Relaxed surfaces of FePdSb6 (Pn-3)

Miller indices refer to the conventional cell with roughly a = 9.2 Å. A slab's termination, or an adsorbate's site, needn't be the most stable one. Unless it was free, the lattice is the bulk crystal's, which may come from another functional.

A (100) slab (4 Fe, 4 Pd and 24 Sb atoms), relaxed in r2SCAN+rVV10 with the first 12 atoms held:
32
Lattice="9.202 0 0 0 9.202 0 0 0 22.1334" pbc="T T F"
Sb 1.493 3.169 10.226
Sb 7.709 6.033 10.226
Sb 7.709 3.169 10.392
Sb 1.493 6.033 10.392
Sb 4.684 1.493 11.741
Sb 4.518 7.709 11.741
Sb 7.77 0.083 11.802
Sb 1.432 9.119 11.802
Pd 2.301 2.301 12.61
Fe 6.902 2.301 12.61
Fe 2.301 6.902 12.61
Pd 6.902 6.902 12.61
Sb 0.079 3.144 7.163
Sb 9.123 6.058 7.163
Sb 3.227 4.518 7.508
Sb 5.975 4.684 7.508
Pd 6.931 2.327 8.061
Fe 2.236 2.362 8.096
Fe 6.966 6.84 8.096
Pd 2.271 6.875 8.061
Sb 4.514 1.453 8.721
Sb 4.688 7.749 8.721
Sb 1.433 0.086 8.784
Sb 7.769 9.116 8.784
Sb 5.939 4.519 13.043
Sb 3.263 4.683 13.043
Sb 9.112 3.197 13.407
Sb 0.09 6.005 13.407
Sb 5.961 1.279 14.69
Sb 3.241 7.923 14.69
Sb 3.1 1.579 15.056
Sb 6.102 7.623 15.056

A (100) slab (4 Fe, 4 Pd and 24 Sb atoms), relaxed in r2SCAN+rVV10 with the first 16 atoms held:
32
Lattice="9.202 0 0 0 9.202 0 0 0 22.1334" pbc="T T F"
Sb 0.079 3.144 5.913
Sb 9.123 6.058 5.913
Sb 3.227 4.518 6.258
Sb 5.975 4.684 6.258
Pd 6.931 2.327 6.811
Fe 2.236 2.362 6.846
Fe 6.966 6.84 6.846
Pd 2.271 6.875 6.811
Sb 1.433 0.086 7.534
Sb 4.514 1.453 7.471
Sb 4.688 7.749 7.471
Sb 7.769 9.116 7.534
Sb 1.493 3.169 8.976
Sb 7.709 6.033 8.976
Sb 7.709 3.169 9.142
Sb 1.493 6.033 9.142
Sb 4.67 1.475 10.395
Sb 4.532 7.727 10.395
Sb 7.769 0.08 10.522
Sb 1.433 9.122 10.522
Pd 2.306 2.288 11.343
Pd 6.896 6.914 11.343
Fe 6.877 2.267 11.381
Fe 2.325 6.935 11.381
Sb 5.938 4.513 11.79
Sb 3.264 4.689 11.79
Sb 9.106 3.189 12.147
Sb 0.096 6.013 12.147
Sb 5.923 1.241 13.417
Sb 3.279 7.961 13.417
Sb 3.086 1.607 13.807
Sb 6.116 7.595 13.807

A (100) slab (4 Fe, 4 Pd and 24 Sb atoms), relaxed in r2SCAN+rVV10 with the first 16 atoms held:
32
Lattice="9.202 0 0 0 9.202 0 0 0 22.1334" pbc="T T F"
Sb 3.1 1.579 5.827
Sb 6.102 7.623 5.827
Sb 5.961 1.279 6.193
Sb 3.241 7.923 6.193
Sb 9.112 3.197 7.477
Sb 0.09 6.005 7.477
Sb 5.939 4.519 7.841
Sb 3.263 4.683 7.841
Pd 2.301 2.301 8.274
Fe 6.902 2.301 8.274
Fe 2.301 6.902 8.274
Pd 6.902 6.902 8.274
Sb 7.77 0.083 9.082
Sb 4.684 1.493 9.142
Sb 4.518 7.709 9.142
Sb 1.432 9.119 9.082
Sb 7.783 3.156 10.462
Sb 1.419 6.046 10.462
Sb 1.475 3.181 10.629
Sb 7.727 6.021 10.629
Sb 1.433 0.091 12.086
Sb 7.769 9.111 12.086
Sb 4.516 1.453 12.154
Sb 4.686 7.749 12.154
Pd 6.941 2.329 12.791
Fe 2.229 2.37 12.762
Fe 6.973 6.832 12.762
Pd 2.261 6.873 12.791
Sb 3.227 4.523 13.334
Sb 5.975 4.679 13.334
Sb 0.081 3.14 13.708
Sb 9.121 6.062 13.708

A (100) slab with CO added as an adsorbate (1 C, 4 Fe, 1 O, 4 Pd and 24 Sb atoms), relaxed in r2SCAN+rVV10 with the first 16 atoms held:
34
Lattice="9.202 0 0 0 9.202 0 0 0 22.1334" pbc="T T F"
Sb 3.1 1.579 5.827
Sb 6.102 7.623 5.827
Sb 5.961 1.279 6.193
Sb 3.241 7.923 6.193
Sb 9.112 3.197 7.477
Sb 0.09 6.005 7.477
Sb 5.939 4.519 7.841
Sb 3.263 4.683 7.841
Pd 2.301 2.301 8.274
Fe 6.902 2.301 8.274
Fe 2.301 6.902 8.274
Pd 6.902 6.902 8.274
Sb 7.77 0.083 9.082
Sb 4.684 1.493 9.142
Sb 4.518 7.709 9.142
Sb 1.432 9.119 9.082
Sb 7.802 3.19 10.448
Sb 1.434 6.047 10.482
Sb 1.505 3.185 10.626
Sb 7.751 6.047 10.641
Sb 1.437 0.099 12.1
Sb 4.654 7.76 12.099
Sb 7.784 9.146 12.058
Sb 4.526 1.46 12.151
Pd 6.944 2.333 12.771
Fe 2.247 2.371 12.757
Pd 2.275 6.884 12.806
Fe 6.916 6.915 12.893
Sb 5.948 4.665 13.26
Sb 3.226 4.531 13.403
Sb 0.076 3.129 13.697
Sb 9.165 5.996 13.667
C 6.584 7.587 14.47
O 6.364 8.041 15.507

A (100) slab (4 Fe, 4 Pd and 24 Sb atoms), relaxed in HSE06+D4 with the first 16 atoms held:
32
Lattice="9.202 0 0 0 9.202 0 0 0 22.1334" pbc="T T F"
Sb 3.1 1.579 5.827
Sb 6.102 7.623 5.827
Sb 5.961 1.279 6.193
Sb 3.241 7.923 6.193
Sb 9.112 3.197 7.477
Sb 0.09 6.005 7.477
Sb 5.939 4.519 7.841
Sb 3.263 4.683 7.841
Pd 2.301 2.301 8.274
Fe 6.902 2.301 8.274
Fe 2.301 6.902 8.274
Pd 6.902 6.902 8.274
Sb 7.77 0.083 9.082
Sb 4.684 1.493 9.142
Sb 4.518 7.709 9.142
Sb 1.432 9.119 9.082
Sb 7.827 3.191 10.424
Sb 1.375 6.011 10.424
Sb 1.491 3.187 10.561
Sb 7.711 6.015 10.561
Sb 1.414 0.079 12.002
Sb 7.788 9.123 12.002
Sb 4.535 1.435 12.055
Sb 4.667 7.767 12.055
Fe 2.249 2.337 12.694
Pd 6.929 2.304 12.715
Pd 2.273 6.898 12.715
Fe 6.953 6.865 12.694
Sb 3.263 4.545 13.128
Sb 5.939 4.657 13.128
Sb 0.044 3.189 13.551
Sb 9.158 6.013 13.551

A (100) slab with CO added as an adsorbate (1 C, 4 Fe, 1 O, 4 Pd and 24 Sb atoms), relaxed in HSE06+D4 with the first 16 atoms held:
34
Lattice="9.202 0 0 0 9.202 0 0 0 22.1334" pbc="T T F"
Sb 3.1 1.579 5.827
Sb 6.102 7.623 5.827
Sb 5.961 1.279 6.193
Sb 3.241 7.923 6.193
Sb 9.112 3.197 7.477
Sb 0.09 6.005 7.477
Sb 5.939 4.519 7.841
Sb 3.263 4.683 7.841
Pd 2.301 2.301 8.274
Fe 6.902 2.301 8.274
Fe 2.301 6.902 8.274
Pd 6.902 6.902 8.274
Sb 7.77 0.083 9.082
Sb 4.684 1.493 9.142
Sb 4.518 7.709 9.142
Sb 1.432 9.119 9.082
Sb 7.832 3.213 10.41
Sb 1.418 6.007 10.434
Sb 1.498 3.189 10.559
Sb 7.753 6.037 10.574
Sb 1.409 0.091 12.018
Sb 4.652 7.784 12.044
Sb 7.777 9.15 11.998
Sb 4.526 1.451 12.053
Pd 6.918 2.322 12.698
Fe 2.241 2.354 12.7
Pd 2.28 6.912 12.733
Fe 6.917 6.923 12.809
Sb 5.916 4.667 13.058
Sb 3.244 4.562 13.2
Sb 9.173 5.981 13.513
Sb 0.027 3.173 13.571
C 6.595 7.523 14.408
O 6.383 7.923 15.46
